Relaxed crystal structures

BaPr2Sc2O7 (P42/mnm), relaxed in r2SCAN:
{"group": "P4_2/mnm", "cell": {"a": 5.812, "c": 20.511}, "sites": [["Ba", "4f", 0.2408, 0.2408, 0], ["Pr", "8j", 0.2277, 0.2277, 0.1836], ["Sc", "8j", 0.2436, 0.2436, 0.3996], ["O", "4e", 0, 0, 0.0939], ["O", "4e", 0, 0, 0.3736], ["O", "4g", 0.2831, 0.7169, 0], ["O", "8h", 0, 0.5, 0.1116], ["O", "8j", 0.3087, 0.3087, 0.2918]]}

BaTiO3 (C2221), relaxed in r2SCAN:
{"group": "C222_1", "cell": {"a": 5.764, "b": 9.914, "c": 13.987}, "sites": [["Ba", "4b", 0, 0.0009, 0.25], ["Ba", "8c", 0.0146, 0.3343, 0.4034], ["Ti", "4a", 0.9729, 0, 0], ["Ti", "8c", 0.0237, 0.3314, 0.6539], ["O", "4b", 0, 0.5208, 0.25], ["O", "8c", 0.0004, 0.1644, 0.5804], ["O", "8c", 0.2244, 0.2557, 0.7468], ["O", "8c", 0.2473, 0.0822, 0.4194], ["O", "8c", 0.2489, 0.0844, 0.0809]]}

Ba2MgMoO6 (Fm-3m), relaxed in HSE06:
{"group": "Fm-3m", "cell": {"a": 8.076}, "sites": [["Ba", "8c", 0.25, 0.25, 0.25], ["Mg", "4b", 0.5, 0.5, 0.5], ["Mo", "4a", 0, 0, 0], ["O", "24e", 0.2369, 0, 0]]}

BaSrTi2O6 (C2221), relaxed in r2SCAN:
{"group": "C222_1", "cell": {"a": 5.704, "b": 9.803, "c": 9.485}, "sites": [["Sr", "4a", 0.0105, 0, 0], ["Ba", "4b", 0, 0.3336, 0.25], ["Ti", "8c", 0.0167, 0.3341, 0.8899], ["O", "4a", 0.4642, 0, 0], ["O", "4b", 0, 0.8135, 0.25], ["O", "8c", 0.2291, 0.4137, 0.7681], ["O", "8c", 0.2268, 0.2472, 0.0095]]}

BaTiO3 (R-3m), relaxed in r2SCAN:
{"group": "R-3m", "cell": {"a": 5.749, "c": 28.259}, "sites": [["Ba", "6c", 0, 0, 0.2835], ["Ba", "6c", 0, 0, 0.1297], ["Ti", "3b", 0, 0, 0.5], ["Ti", "6c", 0, 0, 0.4064], ["Ti", "3a", 0, 0, 0], ["O", "18h", 0.1503, 0.8497, 0.4557], ["O", "18h", 0.1682, 0.8318, 0.6271]]}

BaTiO3 (P-3m1), relaxed in r2SCAN:
{"group": "P-3m1", "cell": {"a": 5.717, "c": 11.77}, "sites": [["Ba", "1a", 0, 0, 0], ["Ba", "2d", "1/3", "2/3", 0.7863], ["Ba", "2d", "1/3", "2/3", 0.4085], ["Ti", "1b", 0, 0, 0.5], ["Ti", "2c", 0, 0, 0.7229], ["Ti", "2d", "1/3", "2/3", 0.0931], ["O", "3e", 0.5, 0, 0], ["O", "6i", 0.1681, 0.8319, 0.193], ["O", "6i", 0.1508, 0.8492, 0.6067]]}

BaTiO3 (C2), relaxed in r2SCAN:
{"group": "C2", "cell": {"a": 9.954, "b": 5.784, "c": 10.005, "beta": 109.37}, "sites": [["Ba", "4c", 0.7154, 0.013, 0.1486], ["Ba", "4c", 0.1298, 0.9939, 0.3885], ["Ti", "2a", 0, 0.0281, 0], ["Ti", "2b", 0, 0.4734, 0.5], ["Ti", "4c", 0.4051, 0.0225, 0.2201], ["O", "4c", 0.204, 0.0007, 0.1188], ["O", "4c", 0.9576, 0.2471, 0.1192], ["O", "4c", 0.9548, 0.7514, 0.1183], ["O", "4c", 0.6037, -0.0023, 0.3662], ["O", "4c", 0.3787, 0.2191, 0.3644], ["O", "4c", 0.3785, 0.7663, 0.3722]]}

Ba2CaMoO6 (Fm-3m), relaxed in r2SCAN:
{"group": "Fm-3m", "cell": {"a": 8.391}, "sites": [["Ba", "8c", 0.25, 0.25, 0.25], ["Ca", "4b", 0.5, 0.5, 0.5], ["Mo", "4a", 0, 0, 0], ["O", "24e", 0.2288, 0, 0]]}

NaBa2TcO6 (Fm-3m), relaxed in r2SCAN:
{"group": "Fm-3m", "cell": {"a": 8.27}, "sites": [["Ba", "8c", 0.25, 0.25, 0.25], ["Na", "4b", 0.5, 0.5, 0.5], ["Tc", "4a", 0, 0, 0], ["O", "24e", 0.2263, 0, 0]]}

Ba2MgMoO6 (R-3m), relaxed in r2SCAN:
{"group": "R-3m", "cell": {"a": 5.792, "c": 28.473}, "sites": [["Ba", "6c", 0, 0, 0.2832], ["Ba", "6c", 0, 0, 0.1283], ["Mo", "3b", 0, 0, 0.5], ["Mg", "6c", 0, 0, 0.4051], ["Mo", "3a", 0, 0, 0], ["O", "18h", 0.153, 0.847, 0.4595], ["O", "18h", 0.1762, 0.8238, 0.628]]}

Ba2MgMoO6 (P-3m1), relaxed in r2SCAN:
{"group": "P-3m1", "cell": {"a": 5.774, "c": 14.137}, "sites": [["Ba", "2c", 0, 0, 0.2509], ["Ba", "2d", "1/3", "2/3", 0.1008], ["Ba", "2d", "1/3", "2/3", 0.407], ["Mo", "1a", 0, 0, 0], ["Mg", "1b", 0, 0, 0.5], ["Mg", "2d", "1/3", "2/3", 0.8515], ["Mo", "2d", "1/3", "2/3", 0.6582], ["O", "6i", 0.8426, 0.1574, 0.078], ["O", "6i", 0.515, 0.485, 0.2557], ["O", "6i", 0.8264, 0.1736, 0.4153]]}
